Relaxed structures from a DFT study of a free-standing (101) film of 4 cation layers cut from polar orthorhombic (Pca21) Hf0.5Zr0.5O2; polar axis c, Hf and Zr in alternate planes, with 1 × (F⁻ added on the positive face and O replaced by F on the negative face) per 37 Å² cell

They can include metastable forms, forms that only their symmetry keeps from distorting, and reference structures, such as a clean host or a free molecule. Many lattices were held, and may come from another functional. Learned potentials proposed many of the starting structures, and made any amorphous part.

A film (2 F, 4 Hf, 15 O and 4 Zr atoms), relaxed in r2SCAN+rVV10:
25
Lattice="5.0387 0 0 0 7.3042 0 0 0 22.8" pbc="T T F"
F 0.46 0.452 6.99
O 2.586 5.729 8.348
O 2.277 2.12 8.48
Hf 1.443 0.184 8.638
Zr 1.353 4.055 8.567
O 4.498 3.583 8.842
O 0.318 5.934 9.299
O 0.384 1.173 10.226
Zr 3.647 2.219 10.153
O 2.797 0.158 10.286
O 2.144 3.917 10.334
Hf 3.687 5.506 10.271
O 4.503 3.91 11.401
Zr 1.398 0.277 11.965
O 2.617 2.067 12.01
O 2.228 5.611 12.043
O 4.682 6.512 11.987
Hf 1.245 3.727 12.402
O 0.366 1.834 13.083
Zr 3.677 5.591 13.548
O 2.749 0.16 13.846
O 2.75 3.776 13.936
O 0.314 4.695 13.923
Hf 3.644 1.973 13.966
F 4.121 1.819 15.81

A film (2 F, 4 Hf, 15 O and 4 Zr atoms), relaxed in r2SCAN+rVV10:
25
Lattice="5.0387 0 0 0 7.3042 0 0 0 22.8" pbc="T T F"
F 0.555 0.405 6.995
O 2.654 5.805 8.403
O 2.299 2.132 8.514
Zr 1.406 4.08 8.541
Hf 1.47 0.203 8.681
O 4.612 3.435 8.66
O 0.333 5.902 9.285
Zr 3.714 2.278 10.116
O 0.403 1.136 10.261
O 2.224 4 10.311
Hf 3.707 5.592 10.309
O 2.837 0.223 10.371
O 4.59 3.912 11.21
Zr 1.448 0.386 12.029
O 2.651 2.222 12.041
O 2.247 5.663 12.114
O 4.774 6.428 12.129
Hf 1.222 3.758 12.372
O 0.351 1.855 12.985
Zr 3.586 5.718 13.624
O 2.814 0.339 13.833
O 4.949 4.238 13.901
Hf 3.719 2.334 13.976
O 2.488 3.964 14.035
F 4.091 1.925 15.805

A film (2 F, 4 Hf, 15 O and 4 Zr atoms), relaxed in r2SCAN+rVV10:
25
Lattice="5.0387 0 0 0 7.3042 0 0 0 22.1" pbc="T T F"
O 1.937 5.93 6.994
F 4.517 0.981 7.343
O 2.062 2.233 7.746
Zr 1.24 4.268 7.867
Hf 1.28 0.31 7.964
O 4.344 3.862 8.129
O 0.428 6.033 8.951
Zr 3.62 2.266 9.3
O 2.744 0.127 9.462
O 2.196 4.042 9.61
O 0.369 1.313 9.731
Hf 3.765 5.526 9.819
O 4.545 3.881 10.734
O 2.686 2.067 11.238
Zr 1.402 0.323 11.27
O 2.258 5.641 11.449
O 4.659 6.542 11.443
Hf 1.287 3.718 11.702
O 0.473 1.851 12.458
Zr 3.657 5.612 13.012
O 2.777 0.215 13.218
Hf 3.701 2.001 13.248
O 0.294 4.669 13.238
O 2.745 3.772 13.258
F 4.141 1.906 15.106
